Relaxed surfaces of GeSSe (Pc)

Miller indices refer to the conventional cell with roughly a = 6.3 Å, b = 8.3 Å, c = 6.1 Å, beta = 102.0°. A slab's termination, or an adsorbate's site, needn't be the most stable one. Unless it was free, the lattice is the bulk crystal's, which may come from another functional.

A (100) slab (8 Ge, 8 S and 8 Se atoms), relaxed in r2SCAN+D4 with the first 12 atoms held:
24
Lattice="6.1483 0 0 0 8.4032 0 0 0 23.2168" pbc="T T F"
Ge 5.531 0.911 9.289
Ge 2.457 7.492 9.289
S 4.71 2.889 9.937
S 1.635 5.514 9.937
S 1.459 0.901 10.113
S 4.533 7.502 10.113
Se 3.974 1.144 13.112
Se 0.884 3.166 13.103
Se 3.959 5.237 13.103
Se 0.899 7.259 13.112
Ge 3.095 3.208 13.901
Ge 0.021 5.195 13.901
Se 2.124 3.173 6.944
Se 5.198 5.23 6.944
Se 5.21 1.145 6.958
Se 2.136 7.258 6.958
Ge 4.331 3.205 7.753
Ge 1.257 5.199 7.753
Ge 4.274 0.908 15.452
Ge 1.2 7.495 15.452
S 3.463 2.896 16.082
S 0.389 5.507 16.082
S 0.188 0.881 16.3
S 3.262 7.523 16.3

A (010) slab (8 Ge, 8 S and 8 Se atoms), relaxed in r2SCAN+D4:
24
Lattice="6.1483 0 0 -1.2367 6.1533 0 0 0 32.7768" pbc="T T F"
Se 2.809 4.432 8.01
S 0.004 1.378 9.35
Ge 4.239 5.416 9.266
Se -0.662 4.584 11.077
S 3.021 1.548 11.246
Ge 0.941 0.759 11.287
Ge 4.004 0.751 13.089
S -0.068 1.576 13.103
Se 2.425 4.574 13.329
S 3.164 1.408 15.057
Se -0.67 4.579 15.358
Ge 1.542 5.373 15.388
Se 2.404 4.579 17.419
Ge 4.616 5.373 17.389
S 0.09 1.408 17.72
Se -0.649 4.574 19.447
Ge 0.93 0.751 19.688
S 3.006 1.576 19.673
Ge 4.015 0.759 21.49
S -0.053 1.548 21.531
Se 2.412 4.584 21.7
S 3.078 1.378 23.427
Ge 1.165 5.416 23.511
Se -0.265 4.432 24.767

A (110) slab (12 Ge, 12 S and 12 Se atoms), relaxed in r2SCAN+D4 with the first 21 atoms held:
36
Lattice="6.1483 0 0 -1.2367 10.4153 0 0 0 31.0401" pbc="T T F"
Se 3.959 3.778 11.915
S 0.222 8.929 12.064
Ge 1.22 6.979 12.469
Ge 0.021 4.215 12.583
Se 0.884 2.107 13.138
S 3.296 7.474 13.129
Ge 3.095 2.612 13.757
S 0.399 5.766 14.161
Se 3.974 0.48 14.339
S 3.473 3.648 15.712
Se -0.337 9.05 15.691
Ge 4.294 1.669 16.357
Se 2.722 7.413 16.879
S 0.222 2.149 17.028
Ge 1.22 0.199 17.434
Ge 4.932 7.851 17.547
S 3.296 0.694 18.093
Se -0.352 5.743 18.102
Ge 1.858 6.247 18.721
S -0.838 9.401 19.125
Se 2.737 4.116 19.304
Se 1.312 10.173 7.607
Ge 2.695 9.481 9.089
Se 3.841 7.442 9.348
Se 0.881 5.428 10.721
S 4.662 0.081 10.918
Ge 4.286 8.49 11.424
S 2.243 7.31 20.646
Se 5.725 2.332 20.712
Ge 3.082 5.349 21.302
S 5.14 5.875 21.99
Ge 0.005 3.939 22.408
Ge 4.494 1.46 22.514
Se 1.763 10.339 22.576
S 2.087 4.373 23.048
S 5.247 2.795 24.109

A (11-1) slab (12 Ge, 12 S and 12 Se atoms), relaxed in r2SCAN+D4 with the first 12 atoms held:
36
Lattice="7.8732 0 0 -3.8356 9.6801 0 0 0 26.138" pbc="T T F"
S 4.803 2.913 11.121
Ge 2.891 6.885 11.83
Ge 2.856 2.105 11.893
S 2.885 9.122 11.904
Se -1.064 9.442 11.903
S 4.83 6.327 12.787
Ge 4.809 4.111 13.012
Se 0.869 6.49 12.991
Ge 0.938 8.867 12.992
Se 2.787 3.311 13.941
S -1.125 3.569 13.978
Se 4.689 0.366 15.017
Ge -0.953 8.582 7.019
S 2.713 1.287 7.296
S 1.285 4.81 7.259
Se 6.761 1.838 7.845
Ge 0.987 0.817 8.51
S 0.981 8.527 8.463
Ge -0.092 3.767 8.613
Se -2.875 8.241 8.719
Ge 1.058 6.425 8.853
Se -1.027 5.552 9.746
S 2.867 5.732 9.964
Se 0.84 2.294 10.542
S 0.693 0.57 15.128
S -0.817 6.852 15.734
Ge -0.932 4.62 15.961
Ge 2.854 9.41 16.005
Se 3.043 7.086 16.21
S 1.008 3.9 16.891
Ge 0.769 1.68 17.072
Ge -2.62 6.936 17.063
Se 5.172 4.579 17.54
Se 6.557 1.068 17.972
S 2.492 0.655 18.18
Se -2.303 8.506 18.91
